Relaxed structures: Fm-3m YN(100) on R-3m Th3N4(0001)

8 cells of YN(100) on 7 of Th3N4(0001), with [01-1] along [10-10]; the film is strained by −1.9% and −3.0% in the plane and +1.2% along its normal. The learned potential PET-MAD placed the film on the substrate, for up to three pairs of terminations. DFT then relaxed up to 6 Å on each side of the interface, with the rest of the substrate held and the rest of the film rigid, and the same atoms of each slab alone.

The interface (136 N, 42 Th and 80 Y atoms), relaxed in r2SCAN+rVV10:
258
Lattice="0 6.7065 0 -13.552 -3.3533 0 0 0 56" pbc="T T F"
N -11.633 -2.251 7.519
N -9.697 1.102 7.519
N -5.825 1.102 7.519
N -1.953 1.102 7.519
N -7.761 4.456 7.519
N -3.889 4.456 7.519
N -0.017 4.456 7.519
Th -9.697 -1.135 8.09
Th -5.825 -1.135 8.09
Th -11.633 2.219 8.09
Th -7.761 2.219 8.09
Th -3.889 2.219 8.09
Th -0.017 2.219 8.09
Th -1.953 5.572 8.09
N -11.611 -0.002 9.913
N -7.739 -0.002 9.913
N -3.867 -0.002 9.913
N -13.547 3.352 9.913
N -9.675 3.352 9.913
N -5.803 3.352 9.913
N -1.931 3.352 9.913
Th -11.631 -2.248 11.122
Th -9.694 1.105 11.122
Th -5.822 1.105 11.122
Th -1.951 1.105 11.122
Th -7.759 4.458 11.122
Th -3.886 4.459 11.122
Th -0.015 4.458 11.122
N -9.68 -1.118 12.306
N -5.808 -1.118 12.306
N -11.616 2.236 12.306
N -7.744 2.236 12.306
N -3.872 2.236 12.306
N 0 2.235 12.306
N -1.936 5.589 12.306
Th -11.616 0 14.15
Th -7.744 0 14.15
Th -3.872 0 14.15
Th 0 0 14.15
Th -9.68 3.353 14.15
Th -5.808 3.353 14.15
Th -1.936 3.353 14.15
N -11.616 -2.236 14.726
N -9.68 1.118 14.726
N -5.808 1.118 14.726
N -1.936 1.118 14.726
N -7.744 4.471 14.726
N -3.872 4.471 14.726
N 0 4.471 14.726
N -11.616 0 16.601
N -7.744 0 16.601
N -3.872 0 16.601
N 0 0 16.601
N -9.68 3.353 16.601
N -5.808 3.353 16.601
N -1.936 3.353 16.601
Th -11.616 -2.236 17.177
Th -9.68 1.118 17.177
Th -5.808 1.118 17.177
Th -1.936 1.118 17.177
Th -7.744 4.471 17.177
Th -3.872 4.471 17.177
Th 0 4.471 17.177
N -9.68 -1.118 19.021
N -5.808 -1.118 19.021
N -11.616 2.236 19.021
N -7.744 2.236 19.021
N -3.872 2.236 19.021
N 0 2.236 19.021
N -1.936 5.589 19.021
Th -11.598 -0.004 20.218
Th -7.764 -0.003 20.213
Th -3.895 -0.004 20.197
Th -5.791 3.348 20.199
Th -1.91 3.349 20.201
Th -0.017 6.701 20.206
Th -9.68 3.332 20.258
N -9.68 1.133 21.308
N -13.472 1.148 21.373
N -5.892 1.145 21.378
N -2.056 1.117 21.402
N -3.757 4.473 21.403
N -11.701 -2.277 21.462
N -7.647 4.433 21.46
Th -11.719 2.207 23.125
Th -7.629 2.203 23.128
Th -3.692 2.175 23.198
Th -2.115 5.529 23.196
Th -13.421 -1.196 23.336
Th -5.937 -1.194 23.306
Th -9.68 -1.209 23.434
N -9.672 3.224 23.633
N -4.053 0.007 23.789
N -11.553 0.072 23.806
N -7.803 0.065 23.809
N -5.602 3.301 23.765
N -1.759 3.361 23.791
N -0.201 6.645 23.759
N -9.688 -1.397 26.016
N -13.113 -1.395 26.131
N -6.267 -1.397 26.168
Y -4.534 0.24 26.194
Y -1.127 0.224 26.222
Y -11.408 0.268 26.214
Y -7.967 0.266 26.215
Y -4.703 3.58 26.217
Y -1.294 3.595 26.197
N -2.988 1.951 26.267
Y -11.344 3.582 26.331
Y -8.037 3.583 26.328
N -2.839 5.304 26.267
N -12.999 1.939 26.385
N -9.693 1.929 26.434
N -6.382 1.94 26.38
Y -13.09 -1.412 28.704
Y -9.688 -1.403 28.746
Y -6.288 -1.413 28.698
N -11.384 0.219 28.735
N -7.997 0.221 28.736
N -4.6 0.239 28.707
N -1.206 0.258 28.679
Y -13.087 1.914 28.704
Y -9.688 1.907 28.724
Y -6.291 1.915 28.703
Y -2.917 1.926 28.678
N -11.376 3.633 28.669
N -8.006 3.631 28.671
N -4.62 3.61 28.683
N -1.226 3.591 28.706
Y -2.912 5.279 28.679
N -13.078 -1.426 31.179
N -9.69 -1.426 31.179
N -6.302 -1.426 31.179
Y -11.384 0.25 31.179
Y -7.996 0.25 31.179
Y -4.608 0.25 31.179
Y -1.22 0.25 31.179
N -13.078 1.927 31.179
N -9.69 1.927 31.179
N -6.302 1.927 31.179
N -2.914 1.927 31.179
Y -11.384 3.604 31.179
Y -7.996 3.604 31.179
Y -4.608 3.604 31.179
Y -1.22 3.604 31.179
N -2.914 5.28 31.179
Y -13.078 -1.426 33.652
Y -9.69 -1.426 33.652
Y -6.302 -1.426 33.652
N -11.384 0.25 33.652
N -7.996 0.25 33.652
N -4.608 0.25 33.652
N -1.22 0.25 33.652
Y -13.078 1.927 33.652
Y -9.69 1.927 33.652
Y -6.302 1.927 33.652
Y -2.914 1.927 33.652
N -11.384 3.604 33.652
N -7.996 3.604 33.652
N -4.608 3.604 33.652
N -1.22 3.604 33.652
Y -2.914 5.28 33.652
N -13.078 -1.426 36.126
N -9.69 -1.426 36.126
N -6.302 -1.426 36.126
Y -11.384 0.25 36.126
Y -7.996 0.25 36.126
Y -4.608 0.25 36.126
Y -1.22 0.25 36.126
N -13.078 1.927 36.126
N -9.69 1.927 36.126
N -6.302 1.927 36.126
N -2.914 1.927 36.126
Y -11.384 3.604 36.126
Y -7.996 3.604 36.126
Y -4.608 3.604 36.126
Y -1.22 3.604 36.126
N -2.914 5.28 36.126
Y -13.078 -1.426 38.599
Y -9.69 -1.426 38.599
Y -6.302 -1.426 38.599
N -11.384 0.25 38.599
N -7.996 0.25 38.599
N -4.608 0.25 38.599
N -1.22 0.25 38.599
Y -13.078 1.927 38.599
Y -9.69 1.927 38.599
Y -6.302 1.927 38.599
Y -2.914 1.927 38.599
N -11.384 3.604 38.599
N -7.996 3.604 38.599
N -4.608 3.604 38.599
N -1.22 3.604 38.599
Y -2.914 5.28 38.599
N -13.078 -1.426 41.072
N -9.69 -1.426 41.072
N -6.302 -1.426 41.072
Y -11.384 0.25 41.072
Y -7.996 0.25 41.072
Y -4.608 0.25 41.072
Y -1.22 0.25 41.072
N -13.078 1.927 41.072
N -9.69 1.927 41.072
N -6.302 1.927 41.072
N -2.914 1.927 41.072
Y -11.384 3.604 41.072
Y -7.996 3.604 41.072
Y -4.608 3.604 41.072
Y -1.22 3.604 41.072
N -2.914 5.28 41.072
Y -13.078 -1.426 43.546
Y -9.69 -1.426 43.546
Y -6.302 -1.426 43.546
N -11.384 0.25 43.546
N -7.996 0.25 43.546
N -4.608 0.25 43.546
N -1.22 0.25 43.546
Y -13.078 1.927 43.546
Y -9.69 1.927 43.546
Y -6.302 1.927 43.546
Y -2.914 1.927 43.546
N -11.384 3.604 43.546
N -7.996 3.604 43.546
N -4.608 3.604 43.546
N -1.22 3.604 43.546
Y -2.914 5.28 43.546
N -13.081 -1.426 46.039
N -9.693 -1.426 46.039
N -6.305 -1.426 46.039
Y -11.382 0.25 46.025
Y -7.994 0.25 46.025
Y -1.218 0.25 46.025
Y -4.606 0.25 46.025
N -13.081 1.927 46.039
N -9.693 1.927 46.039
N -6.305 1.927 46.039
N -2.917 1.927 46.039
Y -11.382 3.603 46.025
Y -7.994 3.603 46.025
Y -4.606 3.603 46.025
Y -1.218 3.603 46.025
N -2.917 5.28 46.039
Y -13.078 -1.428 48.446
Y -9.69 -1.428 48.446
Y -6.302 -1.428 48.446
N -11.386 0.248 48.393
N -7.998 0.248 48.393
N -4.61 0.248 48.393
N -1.222 0.248 48.393
Y -13.078 1.925 48.446
Y -9.69 1.925 48.446
Y -6.302 1.925 48.446
Y -2.914 1.925 48.446
N -11.386 3.601 48.393
N -7.998 3.601 48.393
N -4.61 3.601 48.393
N -1.222 3.601 48.393
Y -2.914 5.278 48.446

The strained slab of Fm-3m YN(100) alone (80 N and 80 Y atoms), relaxed in r2SCAN+rVV10:
160
Lattice="0 6.7065 0 -13.552 -3.3533 0 0 0 35.84" pbc="T T F"
Y -11.383 0.234 6.835
Y -7.995 0.234 6.835
Y -4.607 0.235 6.835
Y -1.218 0.234 6.835
Y -11.383 3.587 6.835
Y -7.995 3.587 6.835
Y -4.607 3.588 6.835
Y -1.218 3.588 6.835
N -13.079 -1.442 6.888
N -9.692 -1.442 6.888
N -6.304 -1.442 6.889
N -13.08 1.912 6.889
N -9.692 1.911 6.889
N -6.304 1.912 6.889
N -2.916 1.911 6.889
N -2.916 5.265 6.889
N -11.385 0.237 9.242
N -7.997 0.237 9.242
N -4.609 0.237 9.243
N -1.221 0.237 9.243
N -11.385 3.59 9.242
N -7.997 3.59 9.242
N -4.609 3.591 9.243
N -1.221 3.59 9.243
Y -13.076 -1.441 9.257
Y -9.688 -1.441 9.257
Y -6.3 -1.442 9.257
Y -13.076 1.912 9.257
Y -9.688 1.912 9.257
Y -6.3 1.912 9.257
Y -2.912 1.912 9.257
Y -2.912 5.265 9.257
N -13.076 -1.44 11.738
N -9.688 -1.44 11.738
N -6.301 -1.44 11.738
Y -11.383 0.236 11.738
Y -7.995 0.237 11.738
Y -4.607 0.237 11.738
Y -1.219 0.237 11.738
N -13.076 1.913 11.738
N -9.688 1.913 11.738
N -6.301 1.913 11.738
N -2.913 1.913 11.738
Y -11.383 3.59 11.738
Y -7.995 3.59 11.738
Y -4.607 3.59 11.738
Y -1.219 3.59 11.738
N -2.913 5.266 11.738
Y -13.076 -1.44 14.211
Y -9.688 -1.44 14.211
Y -6.301 -1.44 14.211
N -11.383 0.236 14.211
N -7.995 0.237 14.211
N -4.607 0.237 14.211
N -1.219 0.237 14.211
Y -13.076 1.913 14.211
Y -9.688 1.913 14.211
Y -6.301 1.913 14.211
Y -2.913 1.913 14.211
N -11.383 3.59 14.211
N -7.995 3.59 14.211
N -4.607 3.59 14.211
N -1.219 3.59 14.211
Y -2.913 5.266 14.211
N -13.076 -1.44 16.685
N -9.688 -1.44 16.685
N -6.301 -1.44 16.685
Y -11.383 0.236 16.685
Y -7.995 0.237 16.685
Y -4.607 0.237 16.685
Y -1.219 0.237 16.685
N -13.076 1.913 16.685
N -9.688 1.913 16.685
N -6.301 1.913 16.685
N -2.913 1.913 16.685
Y -11.383 3.59 16.685
Y -7.995 3.59 16.685
Y -4.607 3.59 16.685
Y -1.219 3.59 16.685
N -2.913 5.266 16.685
Y -13.076 -1.44 19.158
Y -9.688 -1.44 19.158
Y -6.301 -1.44 19.158
N -11.383 0.236 19.158
N -7.995 0.237 19.158
N -4.607 0.237 19.158
N -1.219 0.237 19.158
Y -13.076 1.913 19.158
Y -9.688 1.913 19.158
Y -6.301 1.913 19.158
Y -2.913 1.913 19.158
N -11.383 3.59 19.158
N -7.995 3.59 19.158
N -4.607 3.59 19.158
N -1.219 3.59 19.158
Y -2.913 5.266 19.158
N -13.076 -1.44 21.632
N -9.688 -1.44 21.632
N -6.301 -1.44 21.632
Y -11.383 0.236 21.632
Y -7.995 0.237 21.632
Y -4.607 0.237 21.632
Y -1.219 0.237 21.632
N -13.076 1.913 21.632
N -9.688 1.913 21.632
N -6.301 1.913 21.632
N -2.913 1.913 21.632
Y -11.383 3.59 21.632
Y -7.995 3.59 21.632
Y -4.607 3.59 21.632
Y -1.219 3.59 21.632
N -2.913 5.266 21.632
Y -13.076 -1.44 24.105
Y -9.688 -1.44 24.105
Y -6.301 -1.44 24.105
N -11.383 0.236 24.105
N -7.995 0.237 24.105
N -4.607 0.237 24.105
N -1.219 0.237 24.105
Y -13.076 1.913 24.105
Y -9.688 1.913 24.105
Y -6.301 1.913 24.105
Y -2.913 1.913 24.105
N -11.383 3.59 24.105
N -7.995 3.59 24.105
N -4.607 3.59 24.105
N -1.219 3.59 24.105
Y -2.913 5.266 24.105
N -13.08 -1.44 26.598
N -9.692 -1.44 26.598
N -6.304 -1.44 26.598
Y -11.381 0.236 26.584
Y -7.993 0.236 26.584
Y -4.605 0.236 26.584
Y -1.216 0.236 26.584
N -13.08 1.913 26.598
N -9.692 1.913 26.598
N -6.304 1.913 26.598
N -2.916 1.913 26.598
Y -11.381 3.589 26.584
Y -7.993 3.589 26.584
Y -4.605 3.589 26.584
Y -1.216 3.589 26.584
N -2.916 5.267 26.598
Y -13.077 -1.442 29.006
Y -9.689 -1.442 29.006
Y -6.301 -1.442 29.006
N -11.385 0.234 28.952
N -7.997 0.234 28.952
N -4.609 0.234 28.952
N -1.221 0.234 28.952
Y -13.077 1.911 29.006
Y -9.689 1.911 29.006
Y -6.301 1.911 29.006
Y -2.913 1.911 29.006
N -11.385 3.587 28.952
N -7.997 3.588 28.952
N -4.609 3.588 28.952
N -1.221 3.588 28.952
Y -2.913 5.265 29.006
